Relaxed structures from a DFT study of SiF2N(CH3)2 adsorbed on Si-terminated TaSi2(10-12)

They can include metastable forms and reference structures, such as a clean host or a free molecule. Learned potentials proposed many of the starting structures, and made any amorphous part.

A slab (C2F2H6NSi61Ta27), relaxed in rev-vdW-DF2 with the first 45 atoms held:
99
Lattice="14.3049 0 0 -4.6427 10.6756 0 0 0 25" pbc="T T F"
Si 10.787 1.638 6
Si 6.519 2.264 6.038
Si -0.298 5.197 6
Si 9.74 5.822 6.038
Si 2.923 8.755 6
Si -1.344 9.381 6.038
Si 13.721 0.529 6.488
Si 2.636 4.087 6.488
Si 5.857 7.646 6.488
Ta 8.317 0.564 6.88
Si 4.068 1.101 6.86
Ta 11.538 4.123 6.88
Si 7.289 4.66 6.86
Ta 0.454 7.681 6.88
Si 10.509 8.218 6.86
Ta 0.257 3.004 7.31
Ta 3.478 6.563 7.31
Ta 6.698 10.121 7.31
Ta 1.67 0.107 7.74
Ta 4.891 3.665 7.74
Ta 8.112 7.224 7.74
Si 9.069 3.049 7.759
Si -2.015 6.607 7.759
Si 1.205 10.166 7.759
Si 12.182 1.921 8.132
Si 1.098 5.48 8.132
Si 4.319 9.038 8.132
Si 6.761 2.045 8.581
Si 2.493 2.671 8.62
Si 9.981 5.604 8.581
Si 5.714 6.229 8.62
Si -1.103 9.162 8.581
Si 8.935 9.788 8.62
Si 9.695 0.936 9.069
Si -1.389 4.494 9.069
Si 1.831 8.053 9.069
Si 0.042 1.508 9.442
Si 3.263 5.067 9.442
Si 6.483 8.625 9.442
Ta 4.291 0.971 9.461
Ta 7.512 4.53 9.461
Ta 10.733 8.088 9.461
Ta 10.536 3.411 9.891
Ta -0.548 6.97 9.891
Ta 2.672 10.528 9.891
Ta 11.946 0.514 10.301
Si 5.049 3.449 10.312
Ta 0.866 4.087 10.31
Si 8.264 6.999 10.315
Ta 4.086 7.631 10.302
Si -2.822 10.56 10.309
Si 8.178 2.326 10.698
Si 11.398 5.883 10.698
Si 0.318 9.446 10.692
Si 1.713 6.673 11.145
Si 2.704 2.459 11.246
Si 12.776 3.08 11.174
Si 4.912 10.201 11.177
Si 5.925 6.02 11.262
Si 9.14 9.573 11.255
Si 5.657 1.376 11.69
Si 8.872 4.921 11.717
Si -2.206 8.485 11.716
Ta 0.282 1.397 12.025
Ta 3.504 4.967 12.021
Ta 6.726 8.525 12.029
Si 10.401 1.926 12.21
Si -0.688 5.467 12.212
Si 2.538 9.052 12.207
Ta 3.324 0.24 12.369
Ta 6.547 3.794 12.385
Ta 9.771 7.349 12.387
Ta 7.907 0.918 12.846
Ta 11.138 4.471 12.845
Si 12.208 0.249 12.943
Si 1.134 3.758 12.916
Si 4.337 7.389 12.935
Ta 0.08 8.044 12.879
Si 4.162 2.662 13.234
Si 7.371 6.225 13.244
Si -3.714 9.778 13.236
Si 12.73 2.611 13.572
Si 8.864 3.316 13.621
Si 1.631 6.038 13.568
Si -2.224 6.875 13.6
Si 4.903 9.772 13.579
Si 0.983 10.463 13.612
Si 0.924 7.891 15.325
N 1.611 6.109 15.5
H -0.368 5.306 15.552
H 3.656 6.614 15.788
H 0.933 4.134 15.92
F 2.242 8.673 15.865
H 3.262 4.883 16.02
C 0.597 5.173 16.062
C 2.914 5.914 16.187
F -0.062 7.98 16.604
H 0.466 5.382 17.134
H 2.791 6.093 17.265

A slab (C2F2H6NSi61Ta27), relaxed in rev-vdW-DF2 with the first 45 atoms held:
99
Lattice="14.3049 0 0 -4.6427 10.6756 0 0 0 25" pbc="T T F"
Si 10.787 1.638 6
Si 6.519 2.264 6.038
Si -0.298 5.197 6
Si 9.74 5.822 6.038
Si 2.923 8.755 6
Si -1.344 9.381 6.038
Si 13.721 0.529 6.488
Si 2.636 4.087 6.488
Si 5.857 7.646 6.488
Ta 8.317 0.564 6.88
Si 4.068 1.101 6.86
Ta 11.538 4.123 6.88
Si 7.289 4.66 6.86
Ta 0.454 7.681 6.88
Si 10.509 8.218 6.86
Ta 0.257 3.004 7.31
Ta 3.478 6.563 7.31
Ta 6.698 10.121 7.31
Ta 1.67 0.107 7.74
Ta 4.891 3.665 7.74
Ta 8.112 7.224 7.74
Si 9.069 3.049 7.759
Si -2.015 6.607 7.759
Si 1.205 10.166 7.759
Si 12.182 1.921 8.132
Si 1.098 5.48 8.132
Si 4.319 9.038 8.132
Si 6.761 2.045 8.581
Si 2.493 2.671 8.62
Si 9.981 5.604 8.581
Si 5.714 6.229 8.62
Si -1.103 9.162 8.581
Si 8.935 9.788 8.62
Si 9.695 0.936 9.069
Si -1.389 4.494 9.069
Si 1.831 8.053 9.069
Si 0.042 1.508 9.442
Si 3.263 5.067 9.442
Si 6.483 8.625 9.442
Ta 4.291 0.971 9.461
Ta 7.512 4.53 9.461
Ta 10.733 8.088 9.461
Ta 10.536 3.411 9.891
Ta -0.548 6.97 9.891
Ta 2.672 10.528 9.891
Ta 11.946 0.514 10.301
Si 5.049 3.449 10.312
Ta 0.866 4.087 10.31
Si 8.264 6.999 10.315
Ta 4.086 7.631 10.302
Si -2.822 10.559 10.309
Si 8.178 2.326 10.698
Si 11.397 5.883 10.698
Si 0.318 9.446 10.692
Si 1.713 6.674 11.146
Si 2.704 2.46 11.246
Si 12.776 3.08 11.174
Si 4.912 10.201 11.176
Si 5.925 6.02 11.262
Si 9.14 9.572 11.254
Si 5.657 1.377 11.691
Si 8.872 4.921 11.717
Si -2.206 8.485 11.717
Ta 0.282 1.396 12.025
Ta 3.504 4.967 12.022
Ta 6.726 8.526 12.029
Si 10.401 1.926 12.21
Si -0.688 5.468 12.212
Si 2.538 9.051 12.207
Ta 3.324 0.241 12.369
Ta 6.547 3.794 12.385
Ta 9.771 7.349 12.387
Ta 7.907 0.917 12.846
Ta 11.138 4.471 12.845
Si 12.209 0.25 12.943
Si 1.133 3.756 12.916
Si 4.338 7.389 12.935
Ta 0.08 8.044 12.879
Si 4.161 2.662 13.234
Si 7.371 6.225 13.244
Si -3.716 9.778 13.237
Si 12.731 2.611 13.573
Si 8.864 3.316 13.62
Si 1.628 6.036 13.568
Si -2.224 6.874 13.6
Si 4.903 9.773 13.579
Si 0.983 10.463 13.612
Si 0.922 7.889 15.325
H -0.367 5.3 15.548
N 1.611 6.106 15.499
H 3.652 6.621 15.797
H 0.938 4.131 15.92
F 2.238 8.671 15.871
H 3.268 4.884 16.008
C 0.597 5.169 16.06
C 2.913 5.912 16.186
F -0.068 7.975 16.601
H 0.464 5.378 17.131
H 2.786 6.078 17.266

A slab (C2F2H6NSi61Ta27), relaxed in rev-vdW-DF2 with the first 45 atoms held:
99
Lattice="14.3049 0 0 -4.6427 10.6756 0 0 0 25" pbc="T T F"
Si 10.787 1.638 6
Si 6.519 2.264 6.038
Si -0.298 5.197 6
Si 9.74 5.822 6.038
Si 2.923 8.755 6
Si -1.344 9.381 6.038
Si 13.721 0.529 6.488
Si 2.636 4.087 6.488
Si 5.857 7.646 6.488
Ta 8.317 0.564 6.88
Si 4.068 1.101 6.86
Ta 11.538 4.123 6.88
Si 7.289 4.66 6.86
Ta 0.454 7.681 6.88
Si 10.509 8.218 6.86
Ta 0.257 3.004 7.31
Ta 3.478 6.563 7.31
Ta 6.698 10.121 7.31
Ta 1.67 0.107 7.74
Ta 4.891 3.665 7.74
Ta 8.112 7.224 7.74
Si 9.069 3.049 7.759
Si -2.015 6.607 7.759
Si 1.205 10.166 7.759
Si 12.182 1.921 8.132
Si 1.098 5.48 8.132
Si 4.319 9.038 8.132
Si 6.761 2.045 8.581
Si 2.493 2.671 8.62
Si 9.981 5.604 8.581
Si 5.714 6.229 8.62
Si -1.103 9.162 8.581
Si 8.935 9.788 8.62
Si 9.695 0.936 9.069
Si -1.389 4.494 9.069
Si 1.831 8.053 9.069
Si 0.042 1.508 9.442
Si 3.263 5.067 9.442
Si 6.483 8.625 9.442
Ta 4.291 0.971 9.461
Ta 7.512 4.53 9.461
Ta 10.733 8.088 9.461
Ta 10.536 3.411 9.891
Ta -0.548 6.97 9.891
Ta 2.672 10.528 9.891
Ta 11.949 0.514 10.3
Si 5.051 3.451 10.337
Ta 0.859 4.075 10.295
Si 8.268 6.997 10.317
Ta 4.085 7.628 10.289
Si -2.82 10.559 10.309
Si 8.181 2.313 10.694
Si 11.4 5.882 10.696
Si 0.316 9.441 10.688
Si 12.779 3.082 11.171
Si 1.683 6.639 11.153
Si 4.91 10.196 11.169
Si 2.673 2.459 11.252
Si 5.901 5.999 11.252
Si 9.141 9.574 11.274
Si 5.661 1.352 11.708
Si 8.885 4.886 11.709
Si -2.216 8.471 11.707
Ta 0.29 1.406 12.028
Ta 3.485 4.976 12.003
Ta 6.715 8.527 12.027
Si 10.416 1.912 12.201
Si -0.686 5.481 12.207
Si 2.545 9.03 12.194
Ta 3.321 0.225 12.38
Ta 9.775 7.34 12.394
Ta 6.552 3.786 12.465
Ta 7.908 0.906 12.845
Ta 11.139 4.469 12.845
Ta 0.043 8.03 12.828
Si 12.207 0.264 12.944
Si 1.118 3.841 12.925
Si 4.326 7.37 12.932
Si 7.426 6.268 13.167
Si -3.677 9.782 13.241
Si 4.173 2.717 13.312
Si 12.767 2.638 13.576
Si 8.917 3.279 13.619
Si 1.708 6.248 13.553
Si -2.21 6.873 13.62
Si 4.898 9.758 13.575
Si 1.001 10.395 13.576
Si 5.832 4.117 14.939
N 4.315 3.005 15.273
H 2.909 4.599 15.406
F 5.23 5.519 15.504
H 5.577 1.337 15.692
H 2.262 2.979 15.819
C 3.133 3.649 15.901
H 3.835 1.062 15.995
C 4.653 1.795 16.068
F 6.789 3.673 16.171
H 3.345 3.846 16.962
H 4.806 2.085 17.118

A slab (C2F2H6NSi61Ta27), relaxed in rev-vdW-DF2 with the first 45 atoms held:
99
Lattice="14.3049 0 0 -4.6427 10.6756 0 0 0 25" pbc="T T F"
Si 10.787 1.638 6
Si 6.519 2.264 6.038
Si -0.298 5.197 6
Si 9.74 5.822 6.038
Si 2.923 8.755 6
Si -1.344 9.381 6.038
Si 13.721 0.529 6.488
Si 2.636 4.087 6.488
Si 5.857 7.646 6.488
Ta 8.317 0.564 6.88
Si 4.068 1.101 6.86
Ta 11.538 4.123 6.88
Si 7.289 4.66 6.86
Ta 0.454 7.681 6.88
Si 10.509 8.218 6.86
Ta 0.257 3.004 7.31
Ta 3.478 6.563 7.31
Ta 6.698 10.121 7.31
Ta 1.67 0.107 7.74
Ta 4.891 3.665 7.74
Ta 8.112 7.224 7.74
Si 9.069 3.049 7.759
Si -2.015 6.607 7.759
Si 1.205 10.166 7.759
Si 12.182 1.921 8.132
Si 1.098 5.48 8.132
Si 4.319 9.038 8.132
Si 6.761 2.045 8.581
Si 2.493 2.671 8.62
Si 9.981 5.604 8.581
Si 5.714 6.229 8.62
Si -1.103 9.162 8.581
Si 8.935 9.788 8.62
Si 9.695 0.936 9.069
Si -1.389 4.494 9.069
Si 1.831 8.053 9.069
Si 0.042 1.508 9.442
Si 3.263 5.067 9.442
Si 6.483 8.625 9.442
Ta 4.291 0.971 9.461
Ta 7.512 4.53 9.461
Ta 10.733 8.088 9.461
Ta 10.536 3.411 9.891
Ta -0.548 6.97 9.891
Ta 2.672 10.528 9.891
Ta 11.947 0.517 10.301
Si 5.053 3.44 10.309
Ta 0.869 4.082 10.309
Si 8.265 6.999 10.308
Ta 4.082 7.628 10.297
Si -2.82 10.567 10.309
Si 8.177 2.323 10.699
Si 11.399 5.88 10.698
Si 0.317 9.452 10.691
Si 1.698 6.634 11.124
Si 12.777 3.079 11.173
Si 4.913 10.196 11.166
Si 2.699 2.461 11.269
Si 5.927 6.014 11.254
Si 9.143 9.583 11.253
Si 5.649 1.36 11.712
Si 8.866 4.92 11.717
Si -2.205 8.49 11.701
Ta 0.289 1.407 12.028
Ta 3.515 4.959 12.015
Ta 6.725 8.522 12.032
Si 10.405 1.924 12.214
Si -0.685 5.457 12.218
Si 2.539 9.045 12.206
Ta 3.323 0.233 12.382
Ta 6.544 3.788 12.386
Ta 9.758 7.356 12.383
Ta 7.905 0.908 12.846
Ta 11.128 4.46 12.84
Si 12.216 0.272 12.94
Si 1.134 3.87 12.933
Si 4.34 7.423 12.909
Ta 0.068 8.007 12.867
Si 4.165 2.657 13.243
Si 7.366 6.219 13.242
Si -3.711 9.779 13.236
Si -2.253 6.863 13.541
Si 12.778 2.656 13.582
Si 8.859 3.313 13.622
Si 1.912 6.307 13.586
Si 4.96 9.831 13.573
Si 0.995 10.418 13.627
Si 0.225 7.3 15.354
N 1.906 6.368 15.521
H 2.92 8.245 15.575
H 1.127 4.418 15.857
H 3.955 6.814 15.894
F -0.697 6.124 15.997
H 2.903 4.572 16.053
C 2.963 7.262 16.067
C 1.932 5.063 16.229
F 0.322 8.354 16.577
H 2.798 7.401 17.145
H 1.791 5.226 17.308

A slab (C2F2H6NSi61Ta27), relaxed in rev-vdW-DF2 with the first 45 atoms held:
99
Lattice="14.3049 0 0 -4.6427 10.6756 0 0 0 25" pbc="T T F"
Si 10.787 1.638 6
Si 6.519 2.264 6.038
Si -0.298 5.197 6
Si 9.74 5.822 6.038
Si 2.923 8.755 6
Si -1.344 9.381 6.038
Si 13.721 0.529 6.488
Si 2.636 4.087 6.488
Si 5.857 7.646 6.488
Ta 8.317 0.564 6.88
Si 4.068 1.101 6.86
Ta 11.538 4.123 6.88
Si 7.289 4.66 6.86
Ta 0.454 7.681 6.88
Si 10.509 8.218 6.86
Ta 0.257 3.004 7.31
Ta 3.478 6.563 7.31
Ta 6.698 10.121 7.31
Ta 1.67 0.107 7.74
Ta 4.891 3.665 7.74
Ta 8.112 7.224 7.74
Si 9.069 3.049 7.759
Si -2.015 6.607 7.759
Si 1.205 10.166 7.759
Si 12.182 1.921 8.132
Si 1.098 5.48 8.132
Si 4.319 9.038 8.132
Si 6.761 2.045 8.581
Si 2.493 2.671 8.62
Si 9.981 5.604 8.581
Si 5.714 6.229 8.62
Si -1.103 9.162 8.581
Si 8.935 9.788 8.62
Si 9.695 0.936 9.069
Si -1.389 4.494 9.069
Si 1.831 8.053 9.069
Si 0.042 1.508 9.442
Si 3.263 5.067 9.442
Si 6.483 8.625 9.442
Ta 4.291 0.971 9.461
Ta 7.512 4.53 9.461
Ta 10.733 8.088 9.461
Ta 10.536 3.411 9.891
Ta -0.548 6.97 9.891
Ta 2.672 10.528 9.891
Ta 11.953 0.515 10.303
Si 5.044 3.441 10.312
Ta 0.87 4.071 10.298
Si 8.273 7.005 10.312
Ta 4.084 7.633 10.299
Si -2.806 10.563 10.312
Si 8.176 2.324 10.698
Si 11.41 5.885 10.702
Si 0.321 9.44 10.69
Si 12.791 3.076 11.145
Si 5.919 6.021 11.242
Si 1.692 6.638 11.171
Si 4.913 10.194 11.173
Si 2.709 2.461 11.262
Si 9.143 9.58 11.266
Si 5.645 1.366 11.726
Si 8.871 4.934 11.705
Si -2.206 8.499 11.693
Ta 0.294 1.407 12.025
Ta 3.508 4.97 12.028
Ta 6.73 8.527 12.024
Si 10.412 1.901 12.203
Si -0.688 5.494 12.232
Si 2.543 9.041 12.214
Ta 3.328 0.234 12.394
Ta 6.544 3.8 12.386
Ta 9.788 7.353 12.384
Ta 7.915 0.903 12.842
Ta 0.054 8.051 12.828
Si 12.217 0.25 12.949
Si 1.122 3.854 12.935
Ta 11.132 4.472 12.861
Si 4.352 7.38 12.938
Si 7.345 6.237 13.226
Si -3.693 9.769 13.244
Si 4.142 2.67 13.253
Si 12.799 2.644 13.525
Si 8.844 3.269 13.55
Si 1.72 6.254 13.576
Si 4.897 9.754 13.578
Si 1.01 10.421 13.622
Si -2.207 6.869 13.715
Si 10.737 5.128 15.32
H -0.72 5.17 15.627
N -2.353 6.535 15.659
F 9.37 5.848 15.822
H -0.305 6.829 16.148
H 10.527 8.06 16.051
C -1.066 6.037 16.21
H -2.076 8.503 16.394
C -2.825 7.697 16.453
F 11.059 4.123 16.551
H -1.208 5.73 17.256
H -2.962 7.397 17.502
